Relaxed point defects in LiMo2N3 (P6322)

Each is one defect in a periodic cell, named by the atoms that it adds and removes. Nearby atoms may have rearranged, and its site needn't be the most stable one. Unless it was free, the lattice is the bulk crystal's, which may come from another functional.

One N vacancy (Li16Mo32N47, net moment 1 μB), relaxed in r2SCAN:
95
Lattice="-9.9475 0 0 4.9738 -8.6148 0 0 0 10.7485" pbc="T T T"
Mo -2.477 -4.311 0.011
Mo -4.982 -0.005 0.004
Mo -2.502 -7.186 0.073
Mo 2.486 -7.186 0.061
Mo -4.964 -2.884 0.052
Mo 0.011 -2.865 0.057
N -5.756 -7.162 1.296
N -0.821 -7.161 1.302
N -3.356 -5.76 1.306
N 1.616 -5.742 1.295
N -5.781 -4.359 1.29
N -0.805 -4.345 1.299
N -8.252 -2.834 1.276
N -3.28 -2.842 1.294
N -5.845 -1.435 1.275
N -0.848 -1.41 1.293
N -3.304 -0.047 1.294
Li 4.884 -8.606 2.748
Li 2.472 -7.178 2.694
Mo -4.977 -5.742 2.691
Mo 0.005 -5.737 2.692
Li -2.479 -4.293 2.697
Li 2.484 -4.314 2.681
Li -4.958 -2.874 2.681
Li 0.014 -2.859 2.689
Mo -7.442 -1.448 2.673
Mo -2.49 -1.434 2.688
Li -4.982 -0.001 2.69
Li -2.439 -7.082 2.759
N -4.171 -7.147 4.092
N 0.801 -7.143 4.09
N -6.59 -5.735 4.088
N -1.615 -5.73 4.095
N -4.159 -4.348 4.087
N 0.813 -4.346 4.087
N -6.67 -2.816 4.076
N -1.687 -2.837 4.088
N -9.081 -1.415 4.079
N -4.102 -1.425 4.085
N -6.651 -0.027 4.083
N -1.677 -0.037 4.09
Mo -2.489 -7.178 5.335
Mo 2.485 -7.177 5.326
Mo -4.974 -2.868 5.316
Mo -0.001 -2.867 5.321
Mo -4.974 -8.612 5.384
Mo -0.002 -8.612 5.377
Mo -4.974 -5.743 5.432
Mo 0 -5.741 5.435
Mo -2.487 -4.305 5.38
Mo 2.484 -4.305 5.372
Mo -7.463 -1.429 5.429
Mo -2.488 -1.435 5.432
N -1.673 -8.577 6.67
N 3.298 -8.574 6.669
N -4.104 -7.186 6.675
N 0.871 -7.186 6.67
N -1.686 -5.777 6.674
N 3.285 -5.774 6.667
N -4.161 -4.266 6.664
N 0.816 -4.265 6.665
N -6.587 -2.876 6.659
N -1.615 -2.878 6.668
N -4.174 -1.471 6.664
N 0.803 -1.468 6.668
Mo -2.484 -7.192 8.082
Mo 2.483 -7.181 8.067
Li -4.975 -5.743 8.056
Li -0.006 -5.741 8.068
Li -2.476 -4.312 8.068
Li 2.488 -4.308 8.059
Mo -4.97 -2.87 8.063
Mo 0.008 -2.867 8.068
Li -7.459 -1.441 8.059
Li -2.481 -1.442 8.065
Li -9.943 -0.006 8.067
Li -4.97 -0.006 8.06
N 1.616 -2.897 9.444
N -5.765 -1.487 9.443
N -0.8 -1.476 9.449
N -3.292 -8.594 9.493
N 1.67 -8.577 9.467
N -0.882 -7.192 9.465
N 4.104 -7.208 9.454
N -3.269 -5.793 9.473
N 1.684 -5.786 9.465
N -5.777 -4.28 9.458
N -0.809 -4.267 9.472
N -3.35 -2.887 9.464
Mo -4.98 -8.601 10.742
Mo -4.963 -5.757 10.699
Mo -0.001 -5.748 10.704
Mo 2.492 -4.319 10.745
Mo -7.438 -1.469 10.682
Mo -2.481 -1.439 10.697
